Relaxed structures from a DFT study of an O vacancy in amorphous In-Ga-Zn oxide (In:Ga:Zn = 3:1:1)

They can include metastable forms and reference structures, such as a clean host or a free molecule. Learned potentials proposed many of the starting structures, and made any amorphous part.

A periodic cell (Ga14In42O97Zn14, charge +2), relaxed in HSE06:
167
Lattice="12.9117 0 0 0 12.9117 0 0 0 12.9117" pbc="T T T"
O 0.704 3.403 0.004
O 2.437 5.449 0.086
O 10.66 3.015 0.198
O 12.188 5.849 0.318
O 10.146 7.858 0.297
In 12.213 1.727 0.474
O 2.164 8.281 0.481
Zn 8.825 9.326 0.628
In 6.103 11.184 0.674
O 8.056 12.303 0.733
O 10.954 12.728 0.652
O 4.912 8.784 0.844
O 8.914 5.584 0.93
O 0.822 0.49 1.131
In 3.693 6.907 1.12
O 3.975 11.513 1.139
In 7.261 1.278 1.274
O 12.085 9.577 1.267
In 3.992 0.768 1.516
In 0.865 5.222 1.47
Ga 7.037 5.894 1.531
In 12.795 11.58 1.474
In 9.243 3.61 1.655
O 5.189 5.544 1.703
O 3.202 2.791 1.844
In 10.84 6.402 1.764
Zn 0.852 8.591 1.868
O 9.298 10.227 2.318
In 9.646 12.406 2.36
O 9.045 1.59 2.506
O 5.787 0.85 2.582
O 7.416 4.262 2.58
O 7.152 7.453 2.642
O 10.735 4.538 2.705
O 0.115 6.978 2.678
O 6.399 10.736 2.792
Zn 2.983 11.034 2.777
O 2.801 6.04 2.901
In 5.58 8.824 2.892
O 1.123 10.39 2.859
Zn 10.986 9.607 3.02
In 4.048 4.347 3.081
O 2.861 0.14 3.249
O 11.482 11.742 3.207
O 12.463 1.788 3.349
O 0.806 4.193 3.294
In 1.673 2.132 3.371
O 10.115 7.48 3.388
O 3.656 9.311 3.371
Zn 8.053 10.363 3.83
Zn 6.276 12.523 3.946
In 11.812 3.687 4.19
O 8.307 12.276 4.25
Ga 6.966 4.156 4.331
In 1.27 6.15 4.335
Zn 9.139 2.022 4.403
In 8.292 7.423 4.381
O 3.164 3.055 4.554
In 12.236 0.132 4.662
O 11.784 9.032 4.706
O 5.274 4.702 4.761
O 7.274 2.431 4.911
Ga 11.234 7.321 4.874
In 0.686 9.931 4.881
O 12.131 5.78 5.121
O 5.618 8.295 5.077
O 1.273 0.909 5.322
O 7.679 5.654 5.263
In 3.134 12.84 5.332
O 9.943 3.573 5.352
O 1.708 8.012 5.411
In 3.65 8.878 5.383
O 8.178 9.24 5.42
O 5.114 12.346 5.434
O 10.444 0.897 5.457
O 2.52 10.748 5.612
Zn 5.657 6.41 5.744
O 12.719 11.491 5.989
O 12.449 3.066 6.217
O 9.88 7.276 6.178
In 9.154 12.393 6.184
O 1.626 5.202 6.268
In 3.444 4.008 6.375
Ga 6.998 2.134 6.687
In 9.105 5.049 6.688
O 3.928 6.182 6.665
Ga 0.843 1.964 6.783
Zn 6.558 9.087 6.861
O 10.064 10.774 6.921
Zn 10.585 2.426 6.965
In 12.62 5.063 7.047
Ga 9.564 8.968 6.979
O 7.606 0.373 7.226
O 5.327 1.694 7.302
In 2.157 7.086 7.431
O 2.409 2.5 7.494
O 7.918 3.436 7.534
Ga 2.479 10.675 7.512
In 5.481 12.457 7.496
O 6.133 7.187 7.59
O 3.344 9.028 7.567
O 3.224 12.377 7.615
O 10.852 4.404 7.872
O 0.138 6.915 7.89
In 11.952 10.94 7.851
O 5.806 10.481 7.979
O 4.679 4.157 8.11
O 8.222 9.062 8.237
O 0.272 1.028 8.293
O 10.061 1.119 8.339
Ga 4.825 5.992 8.436
O 0.966 10.29 8.425
O 8.748 5.758 8.624
O 10.98 8.98 8.566
In 2.256 0.871 8.931
Ga 5.069 2.57 8.924
In 7.422 7.333 9.223
In 8.114 0.691 9.341
Zn 7.411 4.257 9.287
O 3.319 6.817 9.252
Zn 4.055 8.685 9.467
Ga 10.159 4.763 9.556
O 6.025 12.743 9.602
In 12.179 7.452 9.664
In 11.624 0.972 9.767
O 6.134 5.68 9.82
O 11.832 11.695 9.785
O 3.827 1.74 9.94
O 6.721 2.449 9.876
In 9.566 9.716 9.948
In 6.423 10.69 10.025
O 8.42 11.505 10.209
O 5.866 8.683 10.317
O 11.191 3.295 10.439
In 0.82 10.614 10.512
O 2.248 12.38 10.497
O 0.702 6.066 10.562
O 10.889 6.091 10.625
O 8.674 7.986 10.719
O 2.605 9.219 10.759
O 8.8 4.362 10.871
O 9.462 1.077 10.993
O 12.537 8.901 11.125
In 4.44 0.146 11.155
In 2.303 7.063 11.331
O 12.844 1 11.471
In 12.424 4.648 11.581
Zn 5.388 5.481 11.628
O 4.969 11.072 11.644
Ga 9.54 2.827 11.658
Zn 6.246 2.594 11.818
O 4.73 3.74 11.927
In 9.056 6.394 11.934
O 4.329 7.076 11.932
O 10.108 10.229 11.978
In 9.514 12.202 12.08
Ga 1.441 0.136 12.179
Ga 5.968 8.222 12.214
O 2.997 1.129 12.535
O 6.886 6.595 12.597
Ga 11.428 9.036 12.559
O 1.225 11.165 12.581
O 5.686 0.849 12.744
In 2.865 3.33 12.705
O 7.175 9.638 12.67
In 3.203 10.02 12.661
O 7.944 2.733 12.882

A periodic cell (Ga14In42O97Zn14), relaxed in r2SCAN:
167
Lattice="12.9117 0 0 0 12.9117 0 0 0 12.9117" pbc="T T T"
O 0.646 3.425 0.024
O 10.65 3.103 0.128
O 2.442 5.457 0.09
O 12.217 5.96 0.255
O 10.071 7.919 0.322
O 2.141 8.275 0.488
In 12.12 1.74 0.612
O 8.045 12.419 0.748
O 10.931 12.756 0.697
O 8.946 5.597 0.851
O 4.892 8.795 0.855
In 6.099 11.245 0.863
In 3.693 6.915 1.144
Zn 8.538 8.989 1.06
O 0.842 0.55 1.219
O 3.849 11.494 1.156
O 12.068 9.562 1.288
In 7.091 1.436 1.362
In 3.995 0.796 1.465
In 0.837 5.186 1.457
Ga 7.143 5.997 1.501
In 12.774 11.591 1.469
O 3.045 2.776 1.732
In 9.278 3.676 1.673
O 5.324 5.732 1.813
In 10.895 6.49 1.752
Zn 0.859 8.627 1.893
O 5.823 0.063 2.255
O 9.301 10.203 2.372
In 9.537 12.401 2.368
O 8.973 1.673 2.503
O 5.821 2.856 2.454
O 10.926 4.556 2.541
O 7.406 7.648 2.46
O 0.194 6.956 2.656
In 4.16 4.187 2.908
O 2.885 5.903 2.909
In 5.579 8.702 2.897
O 1.13 10.438 2.855
O 6.503 10.526 2.942
Zn 3.007 11.116 2.929
O 7.837 4.768 2.971
Zn 11.001 9.655 3.046
O 12.235 1.808 3.134
In 1.517 2.013 3.089
O 2.933 0.241 3.249
O 11.426 11.734 3.195
O 0.853 4.108 3.299
O 3.634 9.281 3.334
O 10.095 7.394 3.458
Ga 6.701 3.631 3.876
Zn 8.158 10.158 3.966
Zn 6.295 12.283 3.977
In 11.81 3.713 4.158
In 1.336 6.092 4.326
O 8.328 12.155 4.289
Zn 9.196 2.057 4.387
In 8.226 6.92 4.36
O 3.303 2.864 4.497
In 12.181 0.142 4.597
O 11.847 9.029 4.651
O 5.42 4.613 4.82
O 7.295 2.186 4.857
Ga 11.262 7.332 4.907
In 0.725 9.971 4.896
O 5.614 8.211 5.027
O 1.145 0.995 5.102
O 12.197 5.773 5.061
In 3.384 0.825 5.28
O 9.927 3.627 5.289
O 1.715 7.929 5.41
In 3.649 8.837 5.365
O 5.074 12.552 5.391
O 10.443 0.941 5.467
O 8.243 8.972 5.457
O 2.555 10.671 5.595
Zn 5.723 6.349 5.685
O 12.711 11.545 5.98
O 12.425 3.095 6.185
In 9.167 12.42 6.22
In 3.538 4.027 6.254
O 1.651 5.091 6.306
O 10.213 7.259 6.419
In 8.994 5.188 6.547
Ga 7 2.131 6.644
O 3.958 6.188 6.58
Ga 0.832 1.968 6.658
Zn 6.631 9.038 6.792
Ga 9.582 8.925 6.943
O 10.06 10.753 6.907
Zn 10.543 2.502 6.957
In 12.569 5.095 7.025
O 2.626 2.107 7.052
O 7.587 0.384 7.244
O 5.313 1.734 7.251
O 7.846 3.526 7.417
In 2.168 7.065 7.422
In 5.455 12.435 7.449
O 6.163 7.144 7.53
Ga 2.518 10.652 7.458
O 3.386 8.988 7.587
O 3.311 12.277 7.742
O 10.764 4.415 7.782
In 11.97 10.923 7.828
O 0.149 6.914 7.884
O 5.907 10.469 7.897
O 4.542 4.162 8.125
O 8.262 9.056 8.235
O 10.037 1.156 8.312
O 0.318 1.271 8.305
Ga 4.815 5.998 8.393
O 0.993 10.256 8.394
O 8.703 5.776 8.582
O 11.049 9.035 8.625
In 2.258 0.784 8.864
Ga 5.038 2.578 8.896
Zn 7.393 4.283 9.216
O 3.32 6.8 9.243
In 7.407 7.362 9.217
In 8.084 0.704 9.35
Ga 10.123 4.766 9.482
Zn 4.02 8.675 9.49
O 5.96 12.781 9.567
In 12.189 7.478 9.67
O 11.931 11.816 9.706
In 11.616 1.069 9.775
O 6.694 2.494 9.839
O 6.113 5.692 9.783
O 3.752 1.784 9.891
In 9.552 9.763 9.915
In 6.378 10.729 10.013
O 8.368 11.548 10.198
O 5.849 8.711 10.316
O 11.176 3.3 10.353
O 0.693 6.033 10.543
In 0.792 10.621 10.499
O 2.191 12.385 10.507
O 10.86 6.088 10.576
O 8.654 8.042 10.715
O 8.769 4.366 10.808
O 2.595 9.244 10.781
O 9.428 1.103 10.999
In 4.415 0.183 11.144
O 12.583 8.866 11.2
In 2.239 7.088 11.382
O 12.766 1.047 11.553
In 12.349 4.638 11.582
Zn 5.369 5.557 11.588
Ga 9.453 2.849 11.664
O 5 11.127 11.693
Zn 6.229 2.714 11.805
O 10.268 10.36 11.806
O 4.681 3.826 11.855
In 9.072 6.429 11.877
O 4.306 7.123 11.929
In 9.454 12.208 12.117
Ga 1.375 0.169 12.171
Ga 5.963 8.294 12.231
O 2.94 1.144 12.479
O 6.894 6.648 12.545
In 2.808 3.337 12.598
Ga 11.357 9.1 12.567
O 1.133 11.212 12.59
O 5.607 1.048 12.696
In 3.182 10.045 12.7
O 7.183 9.669 12.795
O 7.913 2.833 12.902

A periodic cell (Ga14In42O97Zn14), relaxed in HSE06:
167
Lattice="12.9117 0 0 0 12.9117 0 0 0 12.9117" pbc="T T T"
O 7.886 2.844 0
O 10.613 3.058 0.136
O 2.419 5.46 0.142
O 12.159 5.916 0.253
O 10.075 7.926 0.321
In 12.112 1.732 0.516
O 2.157 8.283 0.496
O 8.046 12.425 0.743
O 10.924 12.752 0.672
O 8.945 5.595 0.845
O 4.885 8.752 0.882
In 6.1 11.254 0.866
Zn 8.543 8.995 1.061
O 3.856 11.491 1.143
O 0.803 0.581 1.204
In 3.691 6.893 1.163
O 12.074 9.593 1.265
In 7.085 1.44 1.365
In 0.781 5.172 1.436
In 4.001 0.808 1.458
Ga 7.13 5.983 1.505
In 12.773 11.615 1.462
O 3.039 2.777 1.739
In 9.277 3.67 1.677
O 5.315 5.662 1.745
In 10.859 6.47 1.747
Zn 0.85 8.636 1.88
O 5.82 0.058 2.239
O 9.308 10.214 2.37
In 9.539 12.412 2.35
O 8.964 1.667 2.505
O 5.801 2.819 2.482
O 10.919 4.544 2.547
O 7.371 7.616 2.5
O 0.22 6.942 2.624
In 4.161 4.186 2.914
O 7.827 4.731 2.94
In 5.571 8.719 2.913
O 1.117 10.457 2.854
O 6.497 10.529 2.939
Zn 2.997 11.13 2.908
O 2.97 5.944 2.988
Zn 11.023 9.693 3.021
In 1.5 2.016 3.08
O 2.925 0.267 3.224
O 12.257 1.816 3.211
O 11.426 11.775 3.181
O 0.858 4.122 3.266
O 3.646 9.325 3.356
O 10.092 7.376 3.45
Ga 6.697 3.619 3.876
Zn 8.154 10.162 3.951
Zn 6.284 12.291 3.973
In 11.824 3.725 4.162
In 1.353 6.1 4.305
O 8.323 12.152 4.282
Zn 9.208 2.053 4.395
In 8.24 6.923 4.375
O 3.296 2.884 4.503
In 12.179 0.151 4.618
O 11.882 9.017 4.591
O 5.428 4.613 4.808
O 7.313 2.197 4.87
Ga 11.269 7.341 4.887
In 0.722 9.989 4.893
O 12.213 5.788 5.046
O 5.579 8.208 5.036
O 1.162 0.975 5.116
In 3.392 0.858 5.242
O 9.952 3.624 5.291
O 1.719 7.923 5.413
In 3.626 8.848 5.363
O 8.227 8.974 5.447
O 5.06 12.58 5.392
O 10.433 0.918 5.489
O 2.53 10.661 5.624
Zn 5.691 6.346 5.689
O 12.671 11.526 5.978
O 12.451 3.103 6.192
In 9.156 12.391 6.196
In 3.527 4.03 6.262
O 1.649 5.093 6.287
O 10.237 7.295 6.403
In 8.993 5.174 6.545
O 3.951 6.157 6.604
Ga 0.859 1.973 6.653
Ga 7.025 2.121 6.654
Zn 6.612 9.019 6.801
Ga 9.559 8.929 6.925
O 10.052 10.748 6.914
O 2.655 2.091 7.037
Zn 10.558 2.511 6.961
In 12.574 5.11 7.003
O 7.62 0.377 7.25
O 5.348 1.716 7.266
O 7.863 3.519 7.418
In 2.177 7.055 7.419
In 5.45 12.438 7.45
O 6.151 7.133 7.543
Ga 2.516 10.631 7.481
O 3.385 8.974 7.59
O 10.779 4.441 7.774
In 11.964 10.909 7.838
O 3.331 12.234 7.796
O 0.176 6.885 7.918
O 5.931 10.487 7.889
O 4.547 4.141 8.122
O 8.262 9.026 8.234
O 0.362 1.294 8.309
O 10.055 1.202 8.354
Ga 4.809 5.977 8.404
O 0.987 10.254 8.41
O 8.706 5.765 8.575
O 11.049 9.05 8.655
In 2.28 0.766 8.857
Ga 5.049 2.564 8.897
Zn 7.405 4.275 9.219
O 3.321 6.789 9.24
In 7.404 7.339 9.212
In 8.093 0.691 9.349
Ga 10.141 4.771 9.478
Zn 4.016 8.65 9.507
O 5.973 12.779 9.567
In 11.651 1.082 9.746
In 12.198 7.5 9.671
O 11.966 11.841 9.684
O 6.696 2.493 9.846
O 6.114 5.682 9.786
O 3.767 1.755 9.881
In 9.524 9.737 9.914
In 6.366 10.733 10.003
O 8.359 11.528 10.191
O 5.847 8.722 10.334
O 11.21 3.325 10.351
In 0.794 10.635 10.503
O 2.198 12.388 10.511
O 0.7 6.086 10.583
O 10.865 6.11 10.556
O 8.637 8.02 10.711
O 8.792 4.367 10.806
O 2.598 9.251 10.801
O 9.385 1.102 11.013
In 4.422 0.181 11.148
O 12.576 8.89 11.197
In 2.241 7.114 11.418
O 12.783 1.038 11.517
In 12.365 4.664 11.545
Zn 5.362 5.557 11.594
Ga 9.413 2.842 11.676
O 5.011 11.138 11.694
Zn 6.2 2.714 11.806
O 4.648 3.828 11.845
O 10.243 10.36 11.79
In 9.079 6.428 11.877
O 4.292 7.116 11.938
In 9.441 12.206 12.107
Ga 1.39 0.172 12.159
Ga 5.96 8.286 12.248
O 2.941 1.15 12.486
In 2.801 3.348 12.621
O 6.898 6.65 12.552
Ga 11.347 9.12 12.558
O 1.136 11.231 12.591
O 5.595 1.052 12.703
In 3.19 10.043 12.705
O 7.159 9.663 12.834
O 0.641 3.431 12.886

A periodic cell (Ga14In42O97Zn14), relaxed in r2SCAN:
167
Lattice="12.9117 0 0 0 12.9117 0 0 0 12.9117" pbc="T T T"
O 0.655 3.422 0.024
O 10.662 3.073 0.141
O 2.479 5.448 0.089
O 12.234 5.953 0.272
O 10.053 7.928 0.324
O 2.151 8.249 0.525
In 12.153 1.731 0.6
In 6.109 11.404 0.595
O 8.095 12.427 0.689
O 10.961 12.739 0.686
O 8.968 5.578 0.843
O 4.905 8.801 0.877
Zn 8.504 8.978 1.078
O 3.896 11.521 1.127
O 0.847 0.529 1.233
In 3.764 6.941 1.203
O 12.027 9.558 1.31
In 7.13 1.402 1.374
In 4.083 0.823 1.542
In 0.881 5.217 1.461
Ga 7.121 5.94 1.508
In 12.776 11.567 1.477
O 3.012 2.762 1.727
In 9.286 3.646 1.655
O 5.296 5.564 1.705
In 10.872 6.468 1.734
Zn 0.83 8.613 1.888
O 7.38 7.638 2.342
In 9.563 12.397 2.346
O 5.954 12.802 2.316
O 9.185 10.235 2.439
O 8.988 1.631 2.524
O 5.703 2.595 2.531
O 10.866 4.57 2.597
O 0.166 6.96 2.682
O 7.719 4.539 2.782
O 1.139 10.422 2.849
In 4.103 4.155 2.898
O 2.856 5.902 2.887
In 5.752 9.264 2.87
Zn 3.007 11.154 2.916
In 1.509 2.012 3.108
Zn 10.915 9.633 3.082
O 12.238 1.798 3.153
O 11.412 11.707 3.199
O 2.944 0.231 3.25
O 0.826 4.123 3.294
O 3.729 9.38 3.316
O 10.136 7.502 3.4
Ga 6.62 3.584 3.865
Zn 7.82 10.416 3.9
Zn 6.458 0.13 4.161
In 11.804 3.71 4.166
In 1.323 6.087 4.328
In 8.211 7.467 4.268
O 8.304 12.265 4.315
Zn 9.2 2.069 4.396
O 3.178 2.807 4.491
In 12.17 0.111 4.602
O 11.825 9.043 4.715
O 5.266 4.489 4.753
O 7.234 2.089 4.856
Ga 11.259 7.33 4.888
In 0.737 9.949 4.889
O 5.676 8.225 5.029
O 1.12 0.95 5.128
O 12.172 5.776 5.096
In 3.315 0.781 5.312
O 9.92 3.612 5.317
O 7.602 5.854 5.323
In 3.702 8.819 5.314
O 1.752 7.929 5.376
O 5.083 12.641 5.393
O 10.448 0.94 5.466
O 8.236 9.225 5.46
O 2.572 10.652 5.582
Zn 5.738 6.304 5.683
O 12.716 11.517 5.985
O 12.426 3.094 6.189
In 3.54 4.003 6.232
O 1.662 5.094 6.294
O 10.004 7.26 6.255
In 9.201 12.425 6.269
In 9.042 5.147 6.605
O 3.978 6.162 6.563
Ga 0.818 1.953 6.664
Ga 7.01 2.129 6.689
Zn 6.552 9.035 6.795
Ga 9.552 8.957 6.937
Zn 10.552 2.489 6.973
In 12.609 5.079 7.045
O 10.071 10.772 6.986
O 2.605 2.109 7.074
O 7.58 0.369 7.245
O 5.32 1.755 7.282
In 2.197 7.072 7.403
Ga 2.534 10.629 7.441
O 7.917 3.46 7.47
In 5.436 12.458 7.455
O 6.079 7.223 7.631
O 3.405 8.973 7.574
O 3.283 12.29 7.703
O 10.803 4.417 7.816
In 12.003 10.889 7.839
O 0.165 6.918 7.874
O 5.875 10.492 7.888
O 4.53 4.16 8.125
O 8.24 9.056 8.235
O 10.048 1.11 8.293
O 0.301 1.256 8.309
Ga 4.812 5.993 8.41
O 1.024 10.236 8.409
O 8.712 5.768 8.61
O 11.045 8.981 8.589
In 2.244 0.78 8.866
Ga 5.031 2.596 8.924
Zn 7.402 4.266 9.25
O 3.308 6.79 9.249
In 7.389 7.352 9.234
In 8.083 0.691 9.35
Ga 10.132 4.767 9.51
Zn 4.029 8.657 9.49
O 5.956 12.779 9.57
In 12.215 7.462 9.678
O 11.957 11.787 9.718
In 11.623 1.037 9.781
O 6.109 5.651 9.807
O 3.735 1.787 9.896
O 6.695 2.47 9.859
In 9.557 9.743 9.89
In 6.39 10.712 9.967
O 8.377 11.541 10.179
O 5.849 8.711 10.333
O 11.182 3.288 10.373
In 0.823 10.599 10.517
O 2.213 12.382 10.516
O 0.709 6.024 10.552
O 10.874 6.086 10.598
O 8.656 8.038 10.711
O 8.779 4.349 10.824
O 2.611 9.225 10.808
O 9.473 1.09 10.971
In 4.376 0.17 11.123
O 12.586 8.855 11.207
In 2.272 7.06 11.408
O 12.801 1.026 11.551
In 12.366 4.638 11.592
Zn 5.38 5.518 11.634
O 4.987 11.116 11.626
Ga 9.488 2.832 11.653
Zn 6.245 2.639 11.819
O 10.282 10.342 11.774
O 4.711 3.759 11.864
In 9.059 6.433 11.885
O 4.332 7.107 11.954
In 9.515 12.198 12.079
Ga 1.409 0.156 12.205
Ga 5.965 8.288 12.246
O 2.979 1.13 12.513
O 6.903 6.639 12.544
In 2.815 3.325 12.597
Ga 11.351 9.087 12.57
O 1.156 11.195 12.605
O 5.652 0.894 12.731
In 3.193 10.012 12.739
O 7.179 9.702 12.779
O 7.926 2.764 12.879

A periodic cell (Ga14In42O97Zn14), relaxed in HSE06:
167
Lattice="12.9117 0 0 0 12.9117 0 0 0 12.9117" pbc="T T T"
O 2.463 5.454 0.119
O 10.631 3.027 0.161
O 12.193 5.906 0.286
O 10.058 7.927 0.326
In 12.155 1.726 0.503
O 2.159 8.255 0.531
In 6.11 11.409 0.592
O 8.094 12.428 0.678
O 10.956 12.733 0.66
O 8.963 5.567 0.836
O 4.889 8.774 0.89
Zn 8.497 8.965 1.1
O 3.898 11.518 1.111
O 0.81 0.558 1.218
In 3.758 6.924 1.205
O 12.032 9.586 1.291
In 7.129 1.397 1.366
In 4.087 0.836 1.531
In 0.856 5.218 1.451
Ga 7.112 5.929 1.508
In 12.77 11.591 1.472
O 3.009 2.771 1.732
In 9.279 3.637 1.661
O 5.288 5.547 1.692
In 10.843 6.445 1.733
Zn 0.823 8.627 1.882
In 9.569 12.404 2.322
O 5.949 12.801 2.296
O 7.381 7.611 2.358
O 9.203 10.248 2.43
O 8.976 1.62 2.528
O 5.693 2.575 2.53
O 10.837 4.562 2.621
O 0.186 6.954 2.662
O 7.706 4.518 2.771
In 4.097 4.162 2.901
O 2.892 5.92 2.922
In 5.728 9.26 2.87
O 1.123 10.446 2.853
Zn 2.993 11.175 2.895
In 1.497 2.025 3.104
Zn 10.936 9.661 3.062
O 2.939 0.262 3.225
O 12.263 1.805 3.241
O 11.413 11.75 3.19
O 0.819 4.138 3.266
O 3.725 9.422 3.334
O 10.137 7.484 3.394
Ga 6.609 3.562 3.853
Zn 7.813 10.4 3.865
Zn 6.438 0.127 4.149
In 11.813 3.719 4.174
In 1.332 6.097 4.314
In 8.226 7.455 4.262
O 8.279 12.249 4.297
Zn 9.207 2.057 4.407
O 3.158 2.832 4.489
In 12.168 0.122 4.628
O 5.27 4.479 4.74
O 11.854 9.033 4.665
O 7.24 2.089 4.858
Ga 11.265 7.336 4.873
In 0.732 9.97 4.889
O 5.632 8.23 5.048
O 12.186 5.788 5.088
O 1.137 0.926 5.153
In 3.319 0.822 5.278
O 9.937 3.602 5.329
O 7.617 5.874 5.344
In 3.676 8.837 5.312
O 1.757 7.923 5.38
O 8.223 9.211 5.44
O 5.064 12.673 5.399
O 10.426 0.905 5.491
O 2.545 10.642 5.615
Zn 5.735 6.306 5.678
O 12.677 11.5 5.987
O 12.45 3.1 6.199
In 3.536 4.01 6.235
O 10.024 7.277 6.247
In 9.171 12.37 6.217
O 1.663 5.1 6.275
In 9.044 5.133 6.611
O 3.984 6.133 6.578
Ga 0.846 1.961 6.665
Ga 7.036 2.114 6.692
Zn 6.524 9.018 6.798
Ga 9.523 8.955 6.914
Zn 10.566 2.489 6.981
In 12.615 5.093 7.03
O 10.063 10.757 6.976
O 2.637 2.097 7.058
O 7.619 0.362 7.246
O 5.357 1.738 7.294
In 2.211 7.061 7.397
O 7.923 3.458 7.465
Ga 2.53 10.613 7.468
In 5.431 12.463 7.458
O 6.07 7.215 7.647
O 3.4 8.963 7.583
O 10.82 4.441 7.817
O 3.305 12.248 7.763
O 0.196 6.893 7.906
O 5.905 10.512 7.878
In 11.992 10.875 7.85
O 4.538 4.14 8.121
O 8.245 9.027 8.234
O 10.069 1.167 8.348
O 0.347 1.285 8.321
Ga 4.809 5.973 8.413
O 1.014 10.239 8.426
O 8.714 5.757 8.607
O 11.05 8.995 8.618
In 2.266 0.765 8.864
Ga 5.045 2.582 8.921
O 3.312 6.776 9.242
In 7.386 7.333 9.23
In 8.101 0.68 9.348
Zn 7.416 4.258 9.253
Ga 10.149 4.776 9.513
Zn 4.027 8.632 9.507
O 5.973 12.78 9.567
In 12.225 7.484 9.68
O 11.984 11.808 9.699
In 11.654 1.044 9.759
O 6.111 5.642 9.805
O 3.753 1.764 9.886
O 6.7 2.469 9.861
In 9.534 9.714 9.889
In 6.384 10.72 9.955
O 8.373 11.522 10.169
O 5.849 8.726 10.347
O 11.201 3.313 10.394
In 0.822 10.611 10.523
O 2.224 12.384 10.523
O 0.714 6.072 10.588
O 10.88 6.109 10.585
O 8.639 8.014 10.708
O 8.798 4.353 10.826
O 2.613 9.231 10.829
O 9.442 1.087 10.988
In 4.384 0.17 11.126
O 12.579 8.876 11.208
In 2.272 7.084 11.434
O 12.822 1.018 11.516
In 12.385 4.666 11.567
Zn 5.371 5.521 11.627
O 5.009 11.135 11.627
Ga 9.47 2.828 11.66
Zn 6.229 2.644 11.817
O 10.263 10.339 11.756
O 4.689 3.764 11.867
In 9.063 6.431 11.889
O 4.321 7.104 11.956
In 9.504 12.192 12.068
Ga 1.426 0.155 12.196
Ga 5.962 8.285 12.257
O 2.982 1.137 12.518
In 2.811 3.335 12.614
O 6.9 6.638 12.552
Ga 11.339 9.103 12.565
O 1.156 11.211 12.607
O 5.641 0.906 12.735
In 3.196 10.008 12.746
O 7.157 9.694 12.82
O 7.909 2.771 12.888
O 0.658 3.429 12.889
